Relaxed structures: P4/mcc NbTe4(111) on R3m MoS2(0001)

1 cell of NbTe4(111) on 9 of MoS2(0001), with [10-1] along [1-210]; the film is strained by +2.9% and −0.6% in the plane and −0.7% along its normal. The learned potential PET-MAD placed the film on the substrate, for up to three pairs of terminations. DFT then relaxed up to 6 Å on each side of the interface, with the rest of the substrate held and the rest of the film rigid, and the same atoms of each slab alone.

The interface (36 Mo, 6 Nb, 72 S and 24 Te atoms), relaxed in r2SCAN+rVV10:
138
Lattice="9.5327 0 0 -4.7663 8.2555 0 0 0 50.4" pbc="T T F"
S 1.587 0.926 7.389
S 4.764 0.926 7.389
S 7.942 0.926 7.389
S -0.002 3.678 7.389
S 3.175 3.678 7.389
S 6.353 3.678 7.389
S -1.591 6.43 7.389
S 1.587 6.43 7.389
S 4.764 6.43 7.389
Mo -0.002 0.009 8.943
Mo 3.175 0.009 8.943
Mo 6.353 0.009 8.943
Mo -1.591 2.76 8.943
Mo 1.586 2.76 8.943
Mo 4.764 2.76 8.943
Mo -3.18 5.512 8.943
Mo -0.002 5.512 8.943
Mo 3.175 5.512 8.943
S 1.587 0.927 10.497
S 4.764 0.927 10.497
S 7.942 0.927 10.497
S -0.002 3.679 10.497
S 3.176 3.679 10.497
S 6.353 3.679 10.497
S -1.591 6.431 10.497
S 1.587 6.431 10.497
S 4.764 6.431 10.497
S 0 0 13.532
S 3.178 0 13.532
S 6.355 0 13.532
S -1.589 2.752 13.532
S 1.589 2.752 13.532
S 4.766 2.752 13.532
S -3.178 5.504 13.532
S 0 5.504 13.532
S 3.178 5.504 13.532
Mo 0 1.835 15.086
Mo 3.178 1.835 15.086
Mo 6.355 1.835 15.086
Mo -1.589 4.586 15.086
Mo 1.589 4.586 15.086
Mo 4.766 4.586 15.086
Mo -3.178 7.338 15.086
Mo 0 7.338 15.086
Mo 3.178 7.338 15.086
S 0 0 16.641
S 3.178 0 16.641
S 6.355 0 16.641
S -1.589 2.752 16.641
S 1.589 2.752 16.641
S 4.766 2.752 16.641
S -3.178 5.504 16.641
S 0 5.504 16.641
S 3.178 5.504 16.641
S 0 1.835 19.735
S 3.178 1.835 19.735
S 6.355 1.835 19.735
S -1.589 4.586 19.735
S 1.589 4.586 19.735
S 4.766 4.586 19.735
S -3.178 7.338 19.735
S 0 7.338 19.735
S 3.178 7.338 19.735
Mo 1.589 0.917 21.289
Mo 4.766 0.917 21.289
Mo 7.944 0.917 21.289
Mo 0 3.669 21.289
Mo 3.178 3.669 21.289
Mo 6.355 3.669 21.289
Mo -1.589 6.421 21.289
Mo 1.589 6.421 21.289
Mo 4.766 6.421 21.289
S 0 1.835 22.844
S 3.178 1.835 22.844
S 6.355 1.835 22.844
S -1.589 4.586 22.844
S 1.589 4.586 22.844
S 4.766 4.586 22.844
S -3.178 7.338 22.844
S 0 7.338 22.844
S 3.178 7.338 22.844
S 1.583 0.899 25.89
S 4.772 0.905 25.9
S 7.94 0.902 25.905
S -0.005 3.659 25.888
S 3.182 3.663 25.893
S 6.352 3.659 25.899
S -1.594 6.409 25.896
S 1.591 6.413 25.904
S 4.763 6.41 25.906
Mo 1.592 2.736 27.432
Mo 7.94 2.739 27.45
Mo -0.001 5.495 27.446
Mo -1.589 8.249 27.444
Mo 4.763 2.739 27.45
Mo 3.176 5.492 27.459
Mo 6.351 5.492 27.456
Mo 1.588 8.244 27.463
Mo 4.765 8.245 27.458
S 1.592 0.91 29.004
S 4.761 0.907 29.013
S 7.944 0.91 29.019
S 3.169 3.65 29.002
S 0.013 3.651 28.976
S 6.347 3.652 29.006
S -1.59 6.423 28.995
S 1.583 6.404 29.016
S 4.765 6.411 29.017
Te -1.275 4.586 31.894
Te 3.804 4.471 32.494
Te 0.374 2.56 32.641
Te 2.791 7.348 32.985
Nb 1.106 5.212 33.291
Te 6.294 1.792 33.644
Te -0.934 6.793 34.268
Nb -1.419 3.845 34.638
Te 5.397 4.896 34.816
Te 2.988 1.924 35.726
Te 1.223 4.419 35.816
Te 8.456 1.446 36.212
Nb 5.803 2.53 36.359
Te 0.25 7.969 36.655
Te -2.032 4.499 37.37
Te -3.467 7.126 37.574
Te 3.698 3.755 38.146
Nb 3.08 0.9 38.455
Te 0.422 1.975 38.728
Te 2.779 7.334 39.015
Te 5.851 1.484 39.225
Te -1.383 6.767 40.044
Nb -4.084 7.819 40.266
Te 4.912 4.835 40.559
Te 2.515 1.627 41.165
Nb 2.905 6.487 41.534
Te 1.228 4.351 41.878
Te 8.434 0.877 42.223
Te 0.264 7.143 42.373
Te 5.234 7.071 43.063

The strained slab of P4/mcc NbTe4(111) alone (6 Nb and 24 Te atoms), relaxed in r2SCAN+rVV10:
30
Lattice="9.5327 0 0 -4.7663 8.2555 0 0 0 25.6" pbc="T T F"
Te -1.161 4.607 7.147
Te 3.845 4.498 7.881
Te 0.451 2.602 8.002
Te 2.855 7.389 8.393
Nb 1.163 5.261 8.652
Te 6.363 1.828 9.007
Te -0.866 6.835 9.626
Nb -1.346 3.892 9.944
Te 5.475 4.947 10.155
Te 3.062 1.986 11.082
Te 1.276 4.455 11.176
Te 8.534 1.508 11.562
Nb 5.884 2.59 11.709
Te 0.325 8.027 12.012
Te -1.953 4.564 12.691
Te -3.385 7.197 12.927
Te 3.781 3.827 13.499
Nb 3.162 0.971 13.807
Te 0.504 2.047 14.08
Te 2.862 7.406 14.368
Te 5.933 1.556 14.578
Te -1.301 6.839 15.396
Nb -4.002 7.891 15.618
Te 4.994 4.907 15.912
Te 2.597 1.698 16.517
Nb 2.987 6.559 16.886
Te 1.311 4.423 17.231
Te 8.517 0.949 17.575
Te 0.346 7.215 17.725
Te 5.316 7.143 18.416
